Relaxed structures: Cmcm InI(001) on P63/mmc MoTe2(0001)

4 cells of InI(001) on 11 of MoTe2(0001), with [100] along [5-4-10]; the film is strained by +2.4% and −4.5% in the plane and +2.6% along its normal. The learned potential PET-MAD placed the film on the substrate, for up to three pairs of terminations. DFT then relaxed up to 6 Å on each side of the interface, with the rest of the substrate held and the rest of the film rigid, and the same atoms of each slab alone.

The interface (40 I, 40 In, 44 Mo and 88 Te atoms), relaxed in r2SCAN+rVV10:
212
Lattice="-1.7729 9.2123 0 -12.4104 -3.0708 0 0 0 64" pbc="T T F"
Te -10.642 -2.047 6.985
Te -12.415 1.024 6.985
Te -8.87 1.024 6.985
Te -5.324 1.024 6.985
Te -1.778 1.024 6.985
Te -10.642 4.094 6.985
Te -7.097 4.094 6.985
Te -3.551 4.094 6.985
Te -8.87 7.165 6.985
Te -5.324 7.165 6.985
Te -1.778 7.165 6.985
Mo -12.417 -1.023 8.774
Mo -8.872 -1.023 8.774
Mo -5.326 -1.023 8.774
Mo -10.644 2.048 8.774
Mo -7.099 2.048 8.774
Mo -3.553 2.048 8.774
Mo -12.417 5.119 8.774
Mo -8.872 5.119 8.774
Mo -5.326 5.119 8.774
Mo -1.78 5.119 8.774
Mo -3.553 8.19 8.774
Te -10.643 -2.047 10.568
Te -12.416 1.024 10.568
Te -8.87 1.023 10.568
Te -5.325 1.024 10.568
Te -1.779 1.024 10.568
Te -10.643 4.094 10.568
Te -7.098 4.094 10.568
Te -3.552 4.094 10.568
Te -8.87 7.165 10.568
Te -5.325 7.165 10.568
Te -1.779 7.165 10.568
Te -12.41 -1.024 14.046
Te -8.865 -1.024 14.046
Te -5.319 -1.024 14.046
Te -10.637 2.047 14.046
Te -7.092 2.047 14.046
Te -3.546 2.047 14.046
Te -12.41 5.118 14.046
Te -8.865 5.118 14.046
Te -5.319 5.118 14.046
Te -1.773 5.118 14.046
Te -3.546 8.189 14.046
Mo -10.637 -2.047 15.841
Mo -12.41 1.024 15.841
Mo -8.865 1.024 15.841
Mo -5.319 1.024 15.841
Mo -1.773 1.024 15.841
Mo -10.637 4.094 15.841
Mo -7.092 4.094 15.841
Mo -3.546 4.094 15.841
Mo -8.865 7.165 15.841
Mo -5.319 7.165 15.841
Mo -1.773 7.165 15.841
Te -12.41 -1.024 17.637
Te -8.865 -1.024 17.637
Te -5.319 -1.024 17.637
Te -10.637 2.047 17.637
Te -7.092 2.047 17.637
Te -3.546 2.047 17.637
Te -12.41 5.118 17.637
Te -8.865 5.118 17.637
Te -5.319 5.118 17.637
Te -1.773 5.118 17.637
Te -3.546 8.189 17.637
Te -10.637 -2.047 21.166
Te -12.41 1.024 21.166
Te -8.865 1.024 21.166
Te -5.319 1.024 21.166
Te -1.773 1.024 21.166
Te -10.637 4.094 21.166
Te -7.092 4.094 21.166
Te -3.546 4.094 21.166
Te -8.865 7.165 21.166
Te -5.319 7.165 21.166
Te -1.773 7.165 21.166
Mo -12.41 -1.024 22.961
Mo -8.865 -1.024 22.961
Mo -5.319 -1.024 22.961
Mo -10.637 2.047 22.961
Mo -7.092 2.047 22.961
Mo -3.546 2.047 22.961
Mo -12.41 5.118 22.961
Mo -8.865 5.118 22.961
Mo -5.319 5.118 22.961
Mo -1.773 5.118 22.961
Mo -3.546 8.189 22.961
Te -10.637 -2.047 24.756
Te -12.41 1.024 24.756
Te -8.865 1.024 24.756
Te -5.319 1.024 24.756
Te -1.773 1.024 24.756
Te -10.637 4.094 24.756
Te -7.092 4.094 24.756
Te -3.546 4.094 24.756
Te -8.865 7.165 24.756
Te -5.319 7.165 24.756
Te -1.773 7.165 24.756
Te -12.408 -1.029 28.241
Te -8.864 -1.035 28.236
Te -5.316 -1.028 28.243
Te -10.633 2.047 28.223
Te -7.087 2.043 28.228
Te -3.543 2.037 28.23
Te -12.41 5.118 28.237
Te -8.862 5.122 28.231
Te -5.317 5.12 28.23
Te -1.77 5.12 28.227
Te -3.546 8.184 28.243
Mo -10.635 -2.052 30.038
Mo -12.406 1.027 30.02
Mo -8.867 1.017 30.019
Mo -5.315 1.022 30.032
Mo -1.773 1.024 30.034
Mo -10.634 4.091 30.023
Mo -7.09 4.093 30.018
Mo -3.544 4.085 30.016
Mo -8.861 7.165 30.037
Mo -5.318 7.161 30.039
Mo -1.767 7.162 30.03
Te -12.411 -1.01 31.815
Te -8.863 -1.027 31.833
Te -5.315 -1.017 31.833
Te -10.629 2.045 31.815
Te -7.102 2.048 31.802
Te -3.543 2.046 31.832
Te -12.4 5.109 31.829
Te -8.858 5.11 31.813
Te -5.31 5.1 31.814
Te -1.776 5.109 31.802
Te -3.537 8.182 31.828
In -9.025 0.842 35.23
In -3.275 4.68 35.233
I -11.677 -2.279 35.312
In -2.445 0.093 35.284
I -5.863 1.578 35.321
I -12.534 2.385 35.295
In -9.987 5.449 35.268
I -6.822 6.218 35.281
In -11.6 0.135 37.547
In -5.849 3.992 37.549
I -8.117 -1.366 37.589
In -4.953 -0.644 37.568
I -2.348 2.484 37.596
I -8.997 3.226 37.573
In -12.496 4.744 37.57
I -3.238 7.053 37.575
I -11.856 -2.275 40.043
In -2.584 -0.035 40.047
In -9.232 0.733 40.047
I -6.094 1.563 40.043
I -12.742 2.331 40.043
In -3.47 4.571 40.047
In -10.119 5.339 40.047
I -6.98 6.169 40.043
I -8.181 -1.39 42.459
In -5.036 -0.561 42.465
In -11.684 0.207 42.465
I -2.419 2.449 42.459
I -9.068 3.216 42.459
In -5.922 4.046 42.465
In -12.571 4.813 42.465
I -3.306 7.055 42.459
I -11.856 -2.275 44.879
In -2.584 -0.035 44.883
In -9.232 0.733 44.883
I -6.094 1.563 44.879
I -12.742 2.331 44.879
In -3.47 4.571 44.883
In -10.119 5.339 44.883
I -6.98 6.169 44.879
I -8.181 -1.39 47.295
In -5.036 -0.561 47.301
In -11.684 0.207 47.301
I -2.419 2.449 47.295
I -9.068 3.216 47.295
In -5.922 4.046 47.301
In -12.571 4.813 47.301
I -3.306 7.055 47.295
I -11.856 -2.275 49.715
In -2.584 -0.035 49.719
In -9.232 0.733 49.719
I -6.094 1.563 49.715
I -12.742 2.331 49.715
In -3.47 4.571 49.719
In -10.119 5.339 49.719
I -6.98 6.169 49.715
I -8.181 -1.39 52.132
In -5.036 -0.561 52.137
In -11.684 0.207 52.137
I -2.419 2.449 52.132
I -9.068 3.216 52.132
In -5.922 4.046 52.137
In -12.571 4.813 52.137
I -3.306 7.055 52.132
I -11.931 -2.281 54.603
I -6.169 1.557 54.603
I -12.817 2.325 54.603
I -7.055 6.164 54.603
In -2.654 -0.015 54.696
In -9.302 0.753 54.696
In -3.54 4.591 54.696
In -10.189 5.359 54.696
In -5.324 -0.671 56.915
In -11.972 0.097 56.915
In -6.21 3.935 56.915
In -12.859 4.703 56.915
I -8.418 -1.477 57.015
I -2.656 2.361 57.015
I -9.305 3.129 57.015
I -3.543 6.968 57.015

The strained slab of Cmcm InI(001) alone (40 I and 40 In atoms), relaxed in r2SCAN+rVV10:
80
Lattice="-1.7729 9.2123 0 -12.4104 -3.0708 0 0 0 35.84" pbc="T T F"
I -11.671 -2.231 7.026
I -5.908 1.606 7.025
I -12.558 2.375 7.026
I -6.795 6.212 7.026
In -2.318 0.083 7.161
In -8.966 0.851 7.16
In -3.205 4.69 7.161
In -9.852 5.458 7.161
In -4.962 -0.619 9.333
In -11.611 0.152 9.332
In -5.848 3.986 9.332
In -12.497 4.758 9.331
I -8.094 -1.382 9.427
I -2.332 2.456 9.428
I -8.979 3.223 9.427
I -3.217 7.062 9.428
I -11.856 -2.275 11.875
In -2.584 -0.035 11.879
In -9.232 0.733 11.879
I -6.094 1.563 11.875
I -12.742 2.331 11.875
In -3.47 4.571 11.879
In -10.119 5.339 11.879
I -6.98 6.169 11.875
I -8.181 -1.39 14.291
In -5.036 -0.561 14.297
In -11.684 0.207 14.297
I -2.419 2.449 14.291
I -9.068 3.216 14.291
In -5.922 4.046 14.297
In -12.571 4.813 14.297
I -3.306 7.055 14.291
I -11.856 -2.275 16.711
In -2.584 -0.035 16.715
In -9.232 0.733 16.715
I -6.094 1.563 16.711
I -12.742 2.331 16.711
In -3.47 4.571 16.715
In -10.119 5.339 16.715
I -6.98 6.169 16.711
I -8.181 -1.39 19.127
In -5.036 -0.561 19.133
In -11.684 0.207 19.133
I -2.419 2.449 19.127
I -9.068 3.216 19.127
In -5.922 4.046 19.133
In -12.571 4.813 19.133
I -3.306 7.055 19.127
I -11.856 -2.275 21.547
I -6.094 1.563 21.547
I -12.742 2.331 21.547
I -6.98 6.169 21.547
In -2.584 -0.035 21.551
In -9.232 0.733 21.551
In -3.47 4.571 21.551
In -10.119 5.339 21.551
I -8.181 -1.39 23.963
In -5.036 -0.561 23.969
In -11.684 0.207 23.969
I -2.419 2.449 23.963
I -9.068 3.216 23.963
In -5.922 4.046 23.969
In -12.571 4.813 23.969
I -3.306 7.055 23.963
I -11.931 -2.281 26.435
I -6.169 1.557 26.435
I -12.817 2.325 26.435
I -7.055 6.164 26.435
In -2.654 -0.015 26.528
In -9.302 0.753 26.528
In -3.54 4.591 26.528
In -10.189 5.359 26.528
In -5.324 -0.671 28.747
In -11.972 0.097 28.747
In -6.21 3.935 28.747
In -12.859 4.703 28.747
I -8.418 -1.477 28.847
I -2.656 2.361 28.847
I -9.305 3.129 28.847
I -3.543 6.968 28.847
